Relaxed crystal structures

NaV2Co2Sb3 (P3m1), relaxed in r2SCAN:
{"group": "P3m1", "cell": {"a": 3.985, "c": 11.42}, "sites": [["Sb", "1a", 0, 0, 0], ["Co", "1b", "1/3", "2/3", 0.1001], ["V", "1c", "2/3", "1/3", 0.1572], ["Sb", "1b", "1/3", "2/3", 0.3118], ["Co", "1c", "2/3", "1/3", 0.3864], ["V", "1a", 0, 0, 0.4696], ["Sb", "1c", "2/3", "1/3", 0.604], ["Na", "1b", "1/3", "2/3", 0.8031]]}

NaTaVCo2Sb3 (P3m1), relaxed in r2SCAN:
{"group": "P3m1", "cell": {"a": 4.051, "c": 11.379}, "sites": [["Sb", "1a", 0, 0, 0], ["Co", "1b", "1/3", "2/3", 0.0975], ["V", "1c", "2/3", "1/3", 0.1552], ["Sb", "1b", "1/3", "2/3", 0.3085], ["Co", "1c", "2/3", "1/3", 0.3834], ["Ta", "1a", 0, 0, 0.4726], ["Sb", "1c", "2/3", "1/3", 0.6114], ["Na", "1b", "1/3", "2/3", 0.805]]}

CaTiVCo2Sb3 (P3m1), relaxed in r2SCAN:
{"group": "P3m1", "cell": {"a": 4.107, "c": 10.876}, "sites": [["Sb", "1a", 0, 0, 0], ["Co", "1b", "1/3", "2/3", 0.093], ["V", "1c", "2/3", "1/3", 0.159], ["Sb", "1b", "1/3", "2/3", 0.315], ["Co", "1c", "2/3", "1/3", 0.3801], ["Ti", "1a", 0, 0, 0.4751], ["Sb", "1c", "2/3", "1/3", 0.6154], ["Ca", "1b", "1/3", "2/3", 0.8007]]}

BaTi2VCo3Sb4 (R3m), relaxed in r2SCAN:
{"group": "R3m", "cell": {"a": 4.156, "c": 44.843}, "sites": [["Sb", "3a", 0, 0, 0], ["Co", "3a", 0, 0, 0.6885], ["V", "3a", 0, 0, 0.3709], ["Sb", "3a", 0, 0, 0.7424], ["Co", "3a", 0, 0, 0.4257], ["Ti", "3a", 0, 0, 0.1126], ["Sb", "3a", 0, 0, 0.483], ["Co", "3a", 0, 0, 0.1661], ["Ti", "3a", 0, 0, 0.8553], ["Sb", "3a", 0, 0, 0.2227], ["Ba", "3a", 0, 0, 0.6094]]}

NaCaTiV3Co4Sb6 (Pm), relaxed in r2SCAN:
{"group": "Pm", "cell": {"a": 7.005, "b": 4.053, "c": 11.099, "beta": 90.03}, "sites": [["Sb", "1a", 0, 0, 0], ["Sb", "1b", 0.502, 0.5, 0.0008], ["Co", "1a", 0.335, 0, 0.0958], ["Co", "1b", 0.8345, 0.5, 0.0985], ["V", "1a", 0.6685, 0, 0.159], ["V", "1b", 0.1674, 0.5, 0.1589], ["Sb", "1a", 0.3331, 0, 0.3132], ["Sb", "1b", 0.8356, 0.5, 0.3163], ["Co", "1a", 0.6634, 0, 0.3843], ["Co", "1b", 0.173, 0.5, 0.385], ["Ti", "1a", 0.003, 0, 0.4779], ["V", "1b", 0.4992, 0.5, 0.4707], ["Sb", "1a", 0.6621, 0, 0.6098], ["Sb", "1b", 0.1733, 0.5, 0.6135], ["Ca", "1a", 0.3326, 0, 0.804], ["Na", "1b", 0.8358, 0.5, 0.8012]]}

NaCaTi3NbV2Co6Sb8 (Pm), relaxed in r2SCAN:
{"group": "Pm", "cell": {"a": 7.106, "b": 4.104, "c": 14.633, "beta": 99.37}, "sites": [["Sb", "1a", 0, 0, 0], ["Sb", "1b", 0.5012, 0.5, 0.0003], ["Co", "1a", 0.691, 0, 0.0727], ["Co", "1b", 0.192, 0.5, 0.0731], ["V", "1a", 0.3736, 0, 0.1203], ["V", "1b", 0.8749, 0.5, 0.121], ["Sb", "1a", 0.7477, 0, 0.2399], ["Sb", "1b", 0.2476, 0.5, 0.2401], ["Co", "1a", 0.433, 0, 0.296], ["Co", "1b", 0.9333, 0.5, 0.2965], ["Ti", "1a", 0.1201, 0, 0.357], ["Ti", "1b", 0.62, 0.5, 0.3563], ["Sb", "1a", 0.4951, 0, 0.4723], ["Sb", "1b", 0.9898, 0.5, 0.4738], ["Co", "1a", 0.1809, 0, 0.5293], ["Co", "1b", 0.6749, 0.5, 0.5293], ["Ti", "1a", 0.8665, 0, 0.5995], ["Nb", "1b", 0.3688, 0.5, 0.5991], ["Sb", "1a", 0.2315, 0, 0.7066], ["Sb", "1b", 0.742, 0.5, 0.7065], ["Ca", "1a", 0.6175, 0, 0.8477], ["Na", "1b", 0.1171, 0.5, 0.8507]]}

CaTiTaVCo2RuSb4 (R3m), relaxed in r2SCAN:
{"group": "R3m", "cell": {"a": 4.18, "c": 43.297}, "sites": [["Sb", "3a", 0, 0, 0], ["Co", "3a", 0, 0, 0.6911], ["Ta", "3a", 0, 0, 0.3744], ["Sb", "3a", 0, 0, 0.7486], ["Ru", "3a", 0, 0, 0.4374], ["V", "3a", 0, 0, 0.1248], ["Sb", "3a", 0, 0, 0.4974], ["Co", "3a", 0, 0, 0.1794], ["Ti", "3a", 0, 0, 0.8701], ["Sb", "3a", 0, 0, 0.2384], ["Ca", "3a", 0, 0, 0.6175]]}

SrHfTaVCo2RuSb4 (R3m), relaxed in PBEsol:
{"group": "R3m", "cell": {"a": 4.208, "c": 44.002}, "sites": [["Sb", "3a", 0, 0, 0], ["Co", "3a", 0, 0, 0.6897], ["Ta", "3a", 0, 0, 0.3725], ["Sb", "3a", 0, 0, 0.7459], ["Ru", "3a", 0, 0, 0.4332], ["V", "3a", 0, 0, 0.1203], ["Sb", "3a", 0, 0, 0.4916], ["Co", "3a", 0, 0, 0.1736], ["Hf", "3a", 0, 0, 0.8651], ["Sb", "3a", 0, 0, 0.2339], ["Sr", "3a", 0, 0, 0.6152]]}

CaTiTaVCo2RuSb4 (R3m), relaxed in PBEsol:
{"group": "R3m", "cell": {"a": 4.152, "c": 42.934}, "sites": [["Sb", "3a", 0, 0, 0], ["Co", "3a", 0, 0, 0.691], ["Ta", "3a", 0, 0, 0.3745], ["Sb", "3a", 0, 0, 0.7489], ["Ru", "3a", 0, 0, 0.4377], ["V", "3a", 0, 0, 0.1252], ["Sb", "3a", 0, 0, 0.498], ["Co", "3a", 0, 0, 0.1802], ["Ti", "3a", 0, 0, 0.8707], ["Sb", "3a", 0, 0, 0.2392], ["Ca", "3a", 0, 0, 0.6179]]}

CaTiTa2V2Co2Ru3Sb6 (P3m1), relaxed in PBEsol:
{"group": "P3m1", "cell": {"a": 4.203, "c": 21.276}, "sites": [["Sb", "1a", 0, 0, 0], ["Co", "1b", "1/3", "2/3", 0.0479], ["Ta", "1c", "2/3", "1/3", 0.0819], ["Sb", "1b", "1/3", "2/3", 0.164], ["Ru", "1c", "2/3", "1/3", 0.2094], ["Ta", "1a", 0, 0, 0.2526], ["Sb", "1c", "2/3", "1/3", 0.3355], ["Ru", "1a", 0, 0, 0.3784], ["V", "1b", "1/3", "2/3", 0.4192], ["Sb", "1a", 0, 0, 0.4999], ["Ru", "1b", "1/3", "2/3", 0.5413], ["V", "1c", "2/3", "1/3", 0.5828], ["Sb", "1b", "1/3", "2/3", 0.6628], ["Co", "1c", "2/3", "1/3", 0.693], ["Ti", "1a", 0, 0, 0.7409], ["Sb", "1c", "2/3", "1/3", 0.8117], ["Ca", "1b", "1/3", "2/3", 0.9022]]}

CaTiTa3V2Co2Ru4Sb7 (R3m), relaxed in PBEsol:
{"group": "R3m", "cell": {"a": 4.226, "c": 74.36}, "sites": [["Sb", "3a", 0, 0, 0], ["Co", "3a", 0, 0, 0.6803], ["Ta", "3a", 0, 0, 0.3565], ["Sb", "3a", 0, 0, 0.7134], ["Ru", "3a", 0, 0, 0.3928], ["Ta", "3a", 0, 0, 0.0718], ["Sb", "3a", 0, 0, 0.4287], ["Ru", "3a", 0, 0, 0.1082], ["Ta", "3a", 0, 0, 0.7871], ["Sb", "3a", 0, 0, 0.1442], ["Ru", "3a", 0, 0, 0.8229], ["V", "3a", 0, 0, 0.5012], ["Sb", "3a", 0, 0, 0.8577], ["Ru", "3a", 0, 0, 0.5359], ["V", "3a", 0, 0, 0.2144], ["Sb", "3a", 0, 0, 0.5706], ["Co", "3a", 0, 0, 0.2457], ["Ti", "3a", 0, 0, 0.9262], ["Sb", "3a", 0, 0, 0.2797], ["Ca", "3a", 0, 0, 0.6388]]}

CaTiTa3V2Co2Ru4Sb7 (R3m), relaxed in r2SCAN:
{"group": "R3m", "cell": {"a": 4.251, "c": 74.918}, "sites": [["Sb", "3a", 0, 0, 0], ["Co", "3a", 0, 0, 0.6804], ["Ta", "3a", 0, 0, 0.3565], ["Sb", "3a", 0, 0, 0.7133], ["Ru", "3a", 0, 0, 0.3927], ["Ta", "3a", 0, 0, 0.0716], ["Sb", "3a", 0, 0, 0.4284], ["Ru", "3a", 0, 0, 0.1078], ["Ta", "3a", 0, 0, 0.7867], ["Sb", "3a", 0, 0, 0.1438], ["Ru", "3a", 0, 0, 0.8225], ["V", "3a", 0, 0, 0.5008], ["Sb", "3a", 0, 0, 0.8572], ["Ru", "3a", 0, 0, 0.5354], ["V", "3a", 0, 0, 0.2139], ["Sb", "3a", 0, 0, 0.5701], ["Co", "3a", 0, 0, 0.2451], ["Ti", "3a", 0, 0, 0.9257], ["Sb", "3a", 0, 0, 0.2791], ["Ca", "3a", 0, 0, 0.6385]]}

CaTiTa3V2Co2Ru4Sb7 (P1), relaxed in r2SCAN:
{"group": "P1", "cell": {"a": 7.392, "b": 7.44, "c": 7.488, "alpha": 100.82, "beta": 100.1, "gamma": 100.13}, "sites": [["Ca", "1a", 0.0227, 0.0264, 0.0213], ["Ti", "1a", 0.5696, 0.2868, 0.1363], ["V", "1a", 0.1362, 0.5701, 0.2796], ["Ta", "1a", 0.7161, 0.8622, 0.4307], ["V", "1a", 0.2767, 0.1375, 0.5674], ["Ta", "1a", 0.8614, 0.4289, 0.7144], ["Ta", "1a", 0.4217, 0.7137, 0.857], ["Ru", "1a", 0.827, 0.5428, 0.3901], ["Ru", "1a", 0.3833, 0.8179, 0.5373], ["Co", "1a", 0.9678, 0.1154, 0.6628], ["Ru", "1a", 0.5339, 0.3886, 0.8076], ["Co", "1a", 0.1098, 0.6617, 0.9644], ["Ru", "1a", 0.6596, 0.9659, 0.1137], ["Sb", "1a", 0.4841, 0.486, 0.4809], ["Sb", "1a", 0.0681, 0.7949, 0.6574], ["Sb", "1a", 0.6514, 0.0712, 0.7858], ["Sb", "1a", 0.2165, 0.3638, 0.9274], ["Sb", "1a", 0.7911, 0.6469, 0.0671], ["Sb", "1a", 0.3489, 0.9232, 0.2236], ["Sb", "1a", 0.9364, 0.2218, 0.3684]]}
